Relaxed point defects in Y3Zn7Ga4 (C2/m)

Each is one defect in a periodic cell, named by the atoms that it adds and removes. Nearby atoms may have rearranged, and its site needn't be the most stable one. Unless it was free, the lattice is the bulk crystal's, which may come from another functional.

One Zn vacancy (Ga16Y12Zn27), relaxed in r2SCAN:
55
Lattice="-7.8098 -6.3152 0.0117 2.169 -6.3152 7.5348 -5.6408 4.2102 7.5465" pbc="T T T"
Ga -6.959 -4.229 2.175
Y -4.762 -6.31 2.315
Y -4.811 -2.093 2.328
Zn -1.685 -2.105 2.355
Zn -7.905 -6.328 3.238
Zn -2.815 -4.207 3.829
Zn -2.802 0.001 3.799
Zn -5.53 -8.405 4.396
Zn -5.527 -4.222 4.4
Zn -5.486 0.005 4.388
Zn -3.933 -6.321 5.276
Y -0.841 -6.31 5.29
Y -8.641 -4.22 5.327
Zn -3.927 -2.108 5.262
Y -0.838 -2.096 5.338
Zn -3.93 2.118 5.264
Ga -6.432 -10.53 5.448
Ga -6.459 -2.094 5.425
Ga -6.474 -6.317 5.509
Ga -2.64 -8.402 6.546
Ga -10.442 -2.106 6.54
Ga -2.645 0.013 6.507
Ga -2.641 -4.223 6.55
Zn -0.159 -4.22 7.427
Zn -7.98 -2.07 7.406
Zn -7.968 2.092 7.411
Y -5.614 -8.453 7.57
Zn -7.912 -6.308 7.587
Y -5.616 -4.173 7.569
Y -13.422 -2.108 7.571
Y -5.617 0.019 7.564
Zn -3.288 -10.527 7.701
Zn -11.077 -4.205 7.741
Zn -3.254 -2.093 7.718
Zn -3.354 -6.315 7.784
Ga -0.805 -6.332 8.614
Ga -8.604 0.019 8.64
Ga -8.544 -8.426 8.692
Ga -8.545 -4.185 8.677
Ga -4.968 -6.304 9.737
Ga -12.585 -4.216 9.724
Ga -4.758 -2.059 9.703
Y -10.316 -6.302 9.845
Y -2.629 -4.224 9.85
Zn -7.327 -10.547 9.905
Zn -7.298 -2.058 9.868
Zn -5.802 -8.445 10.721
Zn -5.79 -4.16 10.719
Zn -5.74 0.02 10.77
Zn -8.47 -8.474 11.38
Zn -8.464 -4.14 11.379
Zn -3.356 -2.11 11.917
Zn -9.508 -6.307 12.731
Y -6.481 -6.302 12.709
Ga -4.294 -4.211 12.964

One interstitial H atom (Ga12HY9Zn21), relaxed in r2SCAN with the lattice free:
43
Lattice="-5.6519 0 7.5663 -7.8243 -6.3082 0.0124 7.8243 -6.3082 -0.0125" pbc="T T T"
Y -0.003 -8.397 0.03
Y 0.004 -4.145 0.009
Y 0.004 -0.032 0.009
Zn 2.33 -10.505 0.16
Zn 2.33 -6.288 0.16
Zn 2.414 -2.089 0.173
H -0.43 -2.089 0.649
Ga -2.961 -8.397 1.082
Ga 4.823 -6.289 1.072
Ga -3.002 -4.196 1.085
Ga 0.815 -10.503 2.149
Ga 0.815 -6.291 2.149
Ga 0.847 -2.089 2.212
Y 3.013 -8.397 2.283
Y -4.807 -6.301 2.307
Y 3.017 -4.184 2.294
Zn -1.718 -10.501 2.356
Zn -1.718 -6.292 2.356
Zn -1.786 -2.089 2.452
Zn -0.138 -8.397 3.189
Zn -7.967 -6.292 3.228
Zn -0.143 -4.193 3.215
Zn -2.842 -12.58 3.819
Zn -2.814 -8.397 3.796
Zn -2.842 -4.213 3.819
Zn -5.459 -8.397 4.44
Zn 2.294 -6.288 4.366
Zn -5.53 -4.197 4.378
Zn -3.941 -10.515 5.254
Y -8.665 -8.397 5.309
Zn -3.941 -6.279 5.254
Y -0.849 -6.301 5.3
Y -8.673 -4.185 5.313
Zn -3.939 -2.089 5.256
Ga -6.475 -10.497 5.436
Ga -6.475 -6.297 5.436
Ga -6.496 -2.089 5.374
Ga -2.687 -8.397 6.512
Ga -10.47 -6.294 6.538
Ga -2.645 -4.192 6.526
Zn -7.977 -10.504 7.44
Zn -7.977 -6.29 7.44
Zn -8.002 -2.089 7.441

One interstitial C atom (CGa20Y15Zn35), relaxed in r2SCAN with the lattice free:
71
Lattice="-5.7049 0 7.6383 7.8306 -10.5038 -0.0624 19.9124 -21.0077 15.0271" pbc="T T T"
Ga 4.864 -6.295 1.041
Ga 0.866 -2.098 2.158
Zn 6.145 -8.453 2.257
Y 3.041 -4.212 2.275
Zn 7.779 -10.459 3.129
Zn 4.982 -10.456 3.754
Zn 4.982 -6.32 3.754
Zn 10.127 -12.602 4.323
Zn 2.271 -6.297 4.367
Zn 11.669 -14.714 5.165
Y 6.92 -8.43 5.238
Zn 3.819 -8.453 5.251
Y -0.975 -2.098 5.252
Ga 9.137 -10.51 5.382
Ga 1.306 -4.19 5.445
Ga 12.93 -16.799 6.405
Ga 5.115 -10.466 6.567
Zn 7.621 -10.512 7.381
Zn -0.21 -4.187 7.444
Y 9.96 -12.602 7.511
Zn 12.299 -14.691 7.64
Y 2.129 -10.502 7.573
Y 2.129 -6.311 7.573
Zn 4.49 -8.362 7.73
Zn -3.322 -2.098 7.815
Ga 14.82 -18.908 8.554
Ga 6.998 -12.602 8.635
Ga 10.783 -14.694 9.639
Ga 2.98 -8.365 9.698
Zn 16.081 -20.993 9.794
Y 13 -16.773 9.784
Zn 8.251 -14.714 9.857
Y 5.167 -10.487 9.851
Zn 9.818 -16.801 10.717
Zn 9.793 -12.602 10.698
Zn 14.938 -18.883 11.268
Zn 7.107 -12.602 11.33
Zn 12.227 -18.906 11.881
Zn 12.14 -14.744 11.892
Y 16.878 -20.991 12.747
Zn 13.775 -16.75 12.765
Y 9.048 -14.716 12.809
Zn 5.964 -10.489 12.803
Ga 19.054 -23.105 12.863
Ga 11.235 -16.838 12.961
Ga 15.056 -18.908 13.981
Ga 7.217 -12.602 14.025
Zn 25.386 -29.37 14.805
Zn 17.537 -23.105 14.845
Zn 9.725 -16.841 14.929
Y 19.916 -25.205 15.024
Y 12.086 -18.892 15.087
Zn 22.276 -27.345 15.182
Zn 14.425 -21.016 15.216
Ga 16.93 -20.97 16.03
Ga 9.1 -14.737 16.093
Ga 20.767 -27.342 17.15
Zn 18.292 -23.105 17.227
Ga 12.908 -21.014 17.215
Y 22.956 -29.437 17.297
Y 15.189 -23.105 17.407
Zn 10.396 -16.75 17.409
Zn 19.861 -25.248 18.219
Zn 11.944 -18.906 18.293
Zn 17.064 -25.251 18.843
C 17.064 -23.105 18.843
Zn 14.266 -20.963 19.468
Y 19.002 -27.277 20.327
Ga 21.191 -29.373 20.475
Zn 15.835 -23.105 20.459
Ga 17.197 -25.241 21.657

One interstitial F atom (FGa20Y15Zn35), relaxed in r2SCAN with the lattice free:
71
Lattice="-5.628 0 7.5456 7.8322 -10.5566 0.0179 20.0727 -21.1132 15.1627" pbc="T T T"
Ga 4.872 -6.306 1.049
Zn 6.153 -8.408 2.312
Y 3.038 -4.193 2.254
Ga 0.967 -2.086 2.382
Zn 7.697 -10.519 3.168
Zn 5.035 -10.465 3.765
Zn 5.035 -6.315 3.765
Zn 2.338 -6.308 4.346
Zn 10.326 -12.643 4.514
Zn 11.75 -14.811 5.245
Zn 3.916 -8.408 5.218
Y 7.055 -12.643 5.297
Y 7.016 -8.422 5.273
Ga 9.207 -10.534 5.398
Ga 1.375 -4.196 5.38
Ga 13.03 -16.863 6.499
Ga 5.181 -10.534 6.474
Zn 7.683 -10.532 7.392
Zn -0.149 -4.198 7.374
Y 2.221 -10.448 7.538
Y 2.221 -6.306 7.538
Y 10.053 -12.643 7.556
Zn 12.423 -14.754 7.72
Zn 4.585 -8.41 7.696
Zn -3.073 -2.086 7.724
Ga 14.909 -18.979 8.631
Ga 7.215 -12.643 8.694
Ga 10.899 -14.752 9.714
Ga 3.069 -8.405 9.696
Y 13.09 -16.864 9.839
Y 5.242 -10.536 9.817
Zn 16.188 -21.032 9.884
Zn 8.356 -14.811 9.866
Zn 9.78 -12.643 10.597
Zn 9.936 -16.865 10.747
Zn 15.071 -18.97 11.347
Zn 7.239 -12.643 11.329
Zn 12.375 -18.978 11.928
Zn 12.409 -14.767 11.944
Ga 19.139 -23.199 12.729
Zn 13.954 -21.032 12.809
Zn 13.953 -16.878 12.8
Y 9.236 -14.75 12.84
Y 17.068 -21.093 12.858
Ga 11.409 -16.881 12.961
Ga 7.263 -12.643 13.963
Ga 15.234 -18.979 14.062
Zn 17.551 -23.199 14.933
Zn 25.557 -29.523 14.997
Zn 9.893 -16.876 14.961
Y 20.089 -25.394 15.137
F 20.089 -23.199 15.137
Y 12.257 -18.98 15.119
Zn 22.454 -27.433 15.295
Zn 14.627 -21.088 15.283
Ga 17.129 -21.091 16.201
Ga 9.297 -14.752 16.183
Ga 20.937 -27.437 17.295
Ga 13.103 -21.09 17.277
Y 23.126 -29.535 17.42
Y 15.256 -23.199 17.378
Zn 10.562 -16.878 17.439
Zn 18.291 -23.199 17.605
Zn 19.938 -25.323 18.313
Zn 12.14 -18.978 18.311
Zn 17.275 -25.377 18.91
Zn 14.613 -21.075 19.507
Zn 16.259 -23.199 20.215
Y 19.257 -27.421 20.417
Ga 21.446 -29.518 20.543
Ga 17.422 -25.308 21.619

One interstitial N atom (Ga20NY15Zn35), relaxed in r2SCAN with the lattice free:
71
Lattice="-5.691 0 7.622 7.8228 -10.5101 -0.0538 19.9093 -21.0203 15.0289" pbc="T T T"
Ga 4.862 -6.294 1.038
Ga 0.87 -2.099 2.173
Zn 6.149 -8.424 2.252
Y 3.038 -4.22 2.278
Zn 7.753 -10.459 3.124
Zn 4.981 -10.395 3.754
Zn 4.981 -6.316 3.754
Zn 10.119 -12.609 4.331
Zn 2.265 -6.298 4.364
Zn 11.66 -14.716 5.179
Y 6.918 -8.426 5.241
Y -1.012 -2.099 5.19
Zn 3.813 -8.424 5.257
Ga 9.124 -10.523 5.38
Ga 1.301 -4.185 5.434
Ga 12.923 -16.804 6.417
Ga 5.101 -10.48 6.55
Zn 7.608 -10.528 7.369
Zn -0.215 -4.18 7.423
Y 9.958 -12.609 7.512
Y 2.136 -10.503 7.565
Y 2.136 -6.303 7.565
Zn 12.309 -14.691 7.654
Zn 4.495 -8.374 7.721
Zn -3.301 -2.099 7.82
Ga 14.817 -18.924 8.553
Ga 6.995 -12.609 8.625
Ga 10.793 -14.695 9.644
Ga 2.988 -8.37 9.685
Zn 16.079 -21.013 9.79
Y 12.999 -16.792 9.782
Zn 8.256 -14.716 9.844
Y 5.17 -10.488 9.846
Zn 9.828 -16.808 10.713
Zn 9.797 -12.609 10.693
Zn 14.936 -18.902 11.269
Zn 7.113 -12.609 11.323
Zn 12.22 -18.921 11.879
Zn 12.164 -14.76 11.899
Y 16.878 -20.998 12.745
Ga 19.046 -23.119 12.85
Zn 13.768 -16.794 12.771
Y 9.055 -14.73 12.799
Zn 5.969 -10.503 12.801
Ga 11.238 -16.848 12.96
Ga 15.055 -18.924 13.985
Ga 7.231 -12.609 14.02
Zn 25.376 -29.395 14.817
Zn 17.527 -23.119 14.825
Zn 9.73 -16.844 14.925
Y 19.913 -25.226 15.026
Y 12.09 -18.915 15.08
Zn 22.273 -27.354 15.181
Zn 14.441 -21.038 15.222
Ga 16.948 -20.99 16.041
Ga 9.125 -14.739 16.095
Ga 20.765 -27.359 17.146
Zn 18.302 -23.119 17.186
Ga 12.925 -21.034 17.212
Y 22.954 -29.447 17.297
Zn 10.413 -16.794 17.388
Y 15.238 -23.119 17.456
Zn 19.84 -25.27 18.206
Zn 11.96 -18.921 18.281
Zn 17.067 -25.334 18.837
N 17.067 -23.119 18.837
Zn 14.295 -20.969 19.468
Y 19.004 -27.302 20.324
Ga 21.193 -29.39 20.474
Zn 15.832 -23.119 20.488
Ga 17.187 -25.249 21.633

One interstitial Cl atom (ClGa20Y15Zn35), relaxed in r2SCAN with the lattice free:
71
Lattice="-5.6802 0 7.6231 7.8754 -10.5685 -0.0036 20.1414 -21.1371 15.2319" pbc="T T T"
Ga 4.891 -6.335 1.081
Zn 6.25 -8.399 2.259
Y 3.092 -4.253 2.344
Ga 0.974 -2.101 2.266
Zn 7.822 -10.512 3.227
Zn 5.04 -10.057 3.821
Zn 5.04 -6.345 3.821
Zn 2.302 -6.332 4.413
Zn 10.257 -12.67 4.47
Zn 11.784 -14.818 5.282
Y 7.023 -8.44 5.339
Y 7.123 -12.67 5.42
Zn 3.829 -8.399 5.382
Ga 9.253 -10.543 5.496
Ga 1.378 -4.228 5.5
Ga 13.063 -16.904 6.556
Ga 5.183 -10.536 6.612
Zn 7.725 -10.542 7.502
Zn -0.15 -4.229 7.505
Y 10.075 -12.67 7.628
Y 2.199 -10.524 7.632
Y 2.199 -6.381 7.632
Zn 12.424 -14.798 7.755
Zn 4.587 -8.435 7.811
Zn -3.147 -2.101 7.948
Ga 14.962 -19.005 8.697
Ga 7.152 -12.67 8.747
Ga 10.896 -14.797 9.761
Ga 3.08 -8.424 9.776
Y 13.127 -16.9 9.918
Zn 16.241 -21.091 9.972
Zn 8.365 -14.818 9.975
Y 5.288 -10.519 9.963
Zn 9.972 -16.9 10.847
Zn 9.893 -12.67 10.787
Zn 15.11 -18.995 11.436
Zn 7.235 -12.67 11.44
Zn 12.373 -19.008 12.029
Zn 12.327 -14.828 12.03
Zn 13.98 -21.091 12.901
Y 17.057 -21.087 12.913
Y 9.182 -14.821 12.917
Ga 19.176 -23.239 12.991
Zn 13.9 -16.941 12.998
Ga 11.389 -16.916 13.104
Ga 7.318 -12.67 14.133
Ga 15.259 -19.005 14.176
Zn 17.617 -23.239 14.932
Zn 25.633 -29.572 15.061
Zn 9.882 -16.905 15.069
Y 20.146 -25.384 15.244
Y 12.27 -18.959 15.248
Zn 22.533 -27.473 15.424
Zn 14.62 -21.111 15.375
Ga 17.162 -21.105 16.265
Ga 9.286 -14.804 16.268
Zn 18.753 -23.239 17.04
Ga 21.027 -27.485 17.389
Ga 13.092 -21.112 17.38
Y 23.198 -29.577 17.534
Y 15.222 -23.239 17.456
Zn 10.64 -16.941 17.498
Zn 20.088 -25.397 18.462
Zn 12.168 -19.008 18.467
Zn 17.305 -25.852 19.056
Cl 17.305 -23.239 19.056
Zn 14.523 -21.08 19.65
Y 19.289 -27.469 20.575
Ga 21.46 -29.561 20.72
Zn 15.858 -23.239 21.072
Ga 17.449 -25.373 21.847

One interstitial O atom (Ga20OY15Zn35), relaxed in r2SCAN with the lattice free:
71
Lattice="-5.6783 0 7.5999 7.8217 -10.5361 -0.0415 19.9303 -21.0721 15.0339" pbc="T T T"
Ga 4.865 -6.308 1.041
Zn 6.159 -8.405 2.25
Ga 0.889 -2.102 2.183
Y 3.04 -4.23 2.279
Zn 7.74 -10.481 3.127
Zn 4.986 -10.28 3.756
Zn 4.986 -6.312 3.756
Zn 10.124 -12.64 4.341
Zn 2.271 -6.309 4.362
Zn 11.661 -14.743 5.199
Y 6.933 -8.427 5.247
Y -1.009 -2.089 5.167
Zn 3.814 -8.405 5.262
Ga 9.126 -10.551 5.383
Ga 1.299 -4.192 5.418
Ga 12.93 -16.844 6.429
Ga 5.099 -10.507 6.528
Zn 7.612 -10.555 7.364
Zn -0.218 -4.189 7.399
Y 9.969 -12.642 7.514
Y 2.147 -10.528 7.556
Y 2.147 -6.314 7.556
Zn 12.334 -14.725 7.67
Zn 4.501 -8.404 7.708
Zn -3.264 -2.104 7.811
Ga 14.823 -18.976 8.547
Ga 7.012 -12.641 8.614
Ga 10.817 -14.729 9.652
Ga 2.997 -8.397 9.671
Zn 16.096 -21.073 9.793
Y 13 -16.857 9.781
Zn 8.276 -14.743 9.83
Y 5.185 -10.512 9.836
Zn 9.845 -16.845 10.707
Zn 9.814 -12.64 10.688
Zn 14.951 -18.974 11.273
Zn 7.13 -12.642 11.314
Zn 12.223 -18.974 11.876
Zn 12.229 -14.79 11.899
Ga 19.048 -23.174 12.846
Y 16.896 -21.048 12.751
Zn 13.774 -16.911 12.785
Y 9.076 -14.766 12.791
Zn 5.986 -10.537 12.794
Ga 11.26 -16.874 12.951
Ga 15.08 -18.976 13.998
Ga 7.247 -12.641 14.014
Zn 25.402 -29.476 14.837
Zn 17.523 -23.176 14.817
Zn 9.752 -16.868 14.92
Y 19.934 -25.294 15.031
Y 12.112 -18.961 15.073
Zn 22.294 -27.404 15.183
Zn 14.469 -21.091 15.223
Ga 16.982 -21.043 16.059
Ga 9.162 -14.77 16.13
Zn 18.362 -23.213 17.133
Ga 20.786 -27.41 17.152
Ga 12.955 -21.087 17.204
Y 22.97 -29.499 17.298
Zn 10.451 -16.911 17.361
Y 15.268 -23.161 17.461
Zn 19.817 -25.326 18.205
Zn 12.001 -18.974 18.269
Zn 17.095 -25.596 18.831
O 17.095 -23.049 18.831
Zn 14.341 -21.018 19.459
Y 19.046 -27.393 20.323
Ga 21.227 -29.469 20.474
Zn 15.828 -23.213 20.529
Ga 17.206 -25.306 21.574

One interstitial B atom (BGa20Y15Zn35), relaxed in r2SCAN with the lattice free:
71
Lattice="-5.8087 -0.0001 7.782 7.8382 -10.4258 -0.1641 19.7351 -20.8518 14.9077" pbc="T T T"
Ga 4.851 -6.248 0.972
Zn 6.225 -8.222 2.058
Ga 0.875 -2.162 2.134
Y 3.065 -4.212 2.307
Zn 5.512 -10.443 3.044
Zn 7.984 -10.443 3.063
Zn 4.954 -6.278 3.713
Zn 10.029 -12.509 4.234
Zn 2.238 -6.266 4.399
Zn 11.562 -14.617 5.129
Y 6.705 -8.461 5.095
Y -1.133 -2 5.259
Ga 9.055 -10.443 5.391
Zn 3.648 -8.398 5.421
Ga 1.188 -4.159 5.48
Ga 12.845 -16.699 6.283
Ga 4.976 -10.443 6.699
Zn 7.492 -10.443 7.34
Y 9.87 -12.539 7.472
Zn -0.331 -4.161 7.473
Zn 12.242 -14.596 7.599
Y 2.035 -6.29 7.627
Zn 4.423 -8.283 7.818
Zn -3.416 -2.178 7.982
Ga 14.757 -18.769 8.467
Ga 6.918 -12.543 8.631
Zn 16.001 -20.869 9.646
Ga 10.74 -14.58 9.607
Y 12.932 -16.674 9.76
Zn 8.19 -14.633 9.795
Ga 2.904 -8.299 9.752
Y 5.084 -10.443 9.866
Zn 9.719 -16.671 10.702
Zn 9.694 -12.532 10.683
Zn 14.79 -18.779 11.205
Zn 6.952 -12.533 11.369
Zn 12.058 -18.804 11.852
Zn 12.105 -14.62 11.853
Y 16.718 -20.869 12.635
Zn 13.591 -16.695 12.747
Ga 18.858 -23.016 12.781
Y 8.845 -14.641 12.791
Ga 11.056 -16.727 12.934
Zn 5.78 -10.443 12.878
Ga 14.874 -18.793 13.938
Ga 7.036 -12.519 14.102
Zn 25.206 -29.143 14.57
Zn 17.368 -23.021 14.734
Y 19.741 -25.022 14.917
Y 19.715 -20.869 14.945
Zn 9.537 -16.725 14.927
Zn 22.109 -27.141 15.053
Y 11.9 -18.773 15.09
Zn 14.193 -20.869 15.212
Ga 16.695 -20.869 15.759
Ga 8.91 -14.639 16.208
Ga 20.607 -27.158 17.061
Zn 18.122 -23.09 17.129
Ga 12.727 -20.869 17.231
Y 22.899 -29.32 17.318
Zn 10.219 -16.68 17.413
Y 15.061 -22.844 17.482
Zn 19.587 -25.067 18.156
Zn 11.723 -18.78 18.301
Zn 16.851 -25.035 18.785
Zn 13.927 -20.869 19.553
B 16.133 -20.869 19.709
Y 18.712 -27.097 20.245
Ga 20.887 -29.148 20.399
Zn 15.545 -22.914 20.492
Ga 16.904 -25.039 21.519

One interstitial Be atom (BeGa20Y15Zn35), relaxed in r2SCAN with the lattice free:
71
Lattice="-5.8023 -0.0016 7.7776 7.8486 10.4502 -0.1476 -19.7923 -20.8988 -14.9617" pbc="T T T"
Ga -14.904 -14.673 -13.98
Ga -18.9 -18.785 -12.852
Zn -13.549 -12.626 -12.925
Y -16.708 -16.722 -12.688
Be -14.13 -10.483 -12.149
Zn -11.843 -10.483 -11.931
Zn -14.833 -14.66 -11.239
Zn -9.716 -8.397 -10.738
Zn -17.575 -14.693 -10.604
Y -13.03 -12.471 -9.893
Zn -8.192 -6.288 -9.841
Y -20.878 -18.945 -9.745
Zn -16.106 -12.745 -9.566
Ga -10.685 -10.483 -9.625
Ga -18.59 -16.787 -9.51
Ga -6.88 -4.242 -8.634
Ga -14.667 -10.483 -8.158
Zn -12.172 -10.483 -7.628
Zn -20.098 -16.777 -7.503
Y -9.874 -8.377 -7.516
Y -17.728 -14.66 -7.357
Y -17.722 -10.484 -7.364
Zn -7.505 -6.332 -7.352
Zn -15.352 -12.645 -7.167
Zn -23.202 -18.772 -7.018
Ga -5.006 -2.116 -6.513
Ga -12.856 -8.401 -6.365
Ga -9.027 -6.335 -5.358
Zn -3.748 -0.033 -5.286
Ga -16.853 -12.631 -5.224
Zn -11.568 -6.298 -5.172
Y -6.812 -4.244 -5.207
Y -14.682 -10.484 -5.07
Zn -10.03 -8.414 -4.277
Zn -10.059 -4.23 -4.275
Zn -4.923 -2.13 -3.773
Zn -12.772 -8.387 -3.625
Zn -7.68 -6.273 -3.124
Zn -7.67 -2.119 -3.109
Y -3.049 -0.033 -2.284
Y -10.895 -6.274 -2.187
Zn -6.145 -4.228 -2.212
Zn -6.115 -0.034 -2.24
Ga -0.849 2.113 -2.158
Ga -8.694 -4.18 -2.028
Ga -4.858 -2.131 -1.031
Ga -12.708 -8.386 -0.883
Zn 5.487 8.251 -0.374
Zn -2.363 2.132 -0.225
Zn -10.203 -4.191 -0.022
Y 0.016 4.143 -0.023
Y -7.828 -2.14 0.114
Zn 2.39 6.266 0.129
Zn -5.486 -0.034 0.23
Ga -2.986 -0.034 0.836
Ga -10.809 -6.293 1.279
Ga 0.868 6.267 2.124
Ga -7.028 -0.034 2.185
Zn -1.607 2.109 2.186
Y 3.174 8.426 2.346
Zn -9.521 -4.22 2.456
Y -4.675 1.956 2.494
Zn -0.164 4.162 3.206
Zn -7.984 -2.104 3.352
Zn -2.891 4.143 3.874
Zn -5.978 -0.034 4.506
Zn -3.528 -0.034 4.647
Y -0.999 6.206 5.294
Zn -4.163 2.227 5.545
Ga 1.198 8.269 5.471
Ga -2.785 4.175 6.626

One interstitial P atom (Ga20PY15Zn35), relaxed in r2SCAN with the lattice free:
71
Lattice="-5.8212 -0.0001 7.8059 7.8668 -10.4389 -0.1558 19.8246 -20.878 14.9888" pbc="T T T"
Ga 4.855 -6.221 0.974
Zn 6.299 -8.157 2.015
Ga 0.921 -2.149 2.136
Y 3.101 -4.186 2.311
P 5.683 -10.426 2.918
Zn 8.116 -10.426 3.042
Zn 4.975 -6.234 3.755
Zn 10.114 -12.511 4.258
Zn 2.201 -6.216 4.378
Y 6.759 -8.436 5.072
Zn 11.624 -14.634 5.155
Y -1.107 -1.976 5.228
Ga 9.132 -10.426 5.385
Zn 3.689 -8.118 5.432
Ga 1.208 -4.128 5.498
Ga 12.964 -16.654 6.381
Ga 5.184 -10.426 6.888
Zn 7.662 -10.426 7.368
Y 9.937 -12.541 7.485
Zn -0.291 -4.137 7.499
Zn 12.296 -14.569 7.642
Y 2.113 -10.426 7.592
Y 2.078 -6.258 7.635
Zn 4.45 -8.26 7.835
Zn -3.417 -2.153 7.991
Ga 14.82 -18.779 8.476
Ga 6.953 -12.511 8.632
Ga 10.792 -14.568 9.639
Zn 16.082 -20.865 9.697
Y 13.013 -16.666 9.805
Zn 8.251 -14.626 9.823
Ga 2.967 -8.263 9.786
Y 5.147 -10.426 9.944
Zn 9.789 -12.5 10.733
Zn 9.787 -16.657 10.762
Zn 14.913 -18.767 11.216
Zn 7.046 -12.523 11.372
Zn 12.159 -18.78 11.908
Zn 12.113 -14.636 11.873
Y 16.768 -20.865 12.681
Zn 13.701 -20.865 12.782
Zn 13.669 -16.657 12.805
Y 8.9 -14.622 12.828
Ga 18.973 -23.018 12.854
Ga 11.12 -16.724 12.993
Ga 14.945 -18.767 13.96
Ga 7.079 -12.524 14.115
Zn 25.322 -29.129 14.628
Zn 17.455 -23.04 14.784
Y 19.857 -25.032 14.974
Zn 9.621 -16.715 14.994
Zn 22.208 -27.161 15.136
Y 11.983 -18.75 15.135
Zn 14.313 -20.865 15.265
Ga 16.814 -20.865 15.751
Ga 8.946 -14.63 16.274
Ga 20.705 -27.162 17.133
Zn 18.257 -23.133 17.159
Ga 12.779 -20.865 17.203
Y 23.034 -29.317 17.387
Y 15.167 -22.852 17.543
Zn 10.296 -16.665 17.473
Zn 19.7 -25.072 18.257
Zn 11.834 -18.791 18.383
Zn 16.933 -25.057 18.9
Zn 13.777 -20.865 19.524
Zn 16.18 -20.865 19.8
Y 18.813 -27.107 20.322
Ga 21.019 -29.15 20.504
Zn 15.647 -23.173 20.577
Ga 17.055 -25.075 21.681
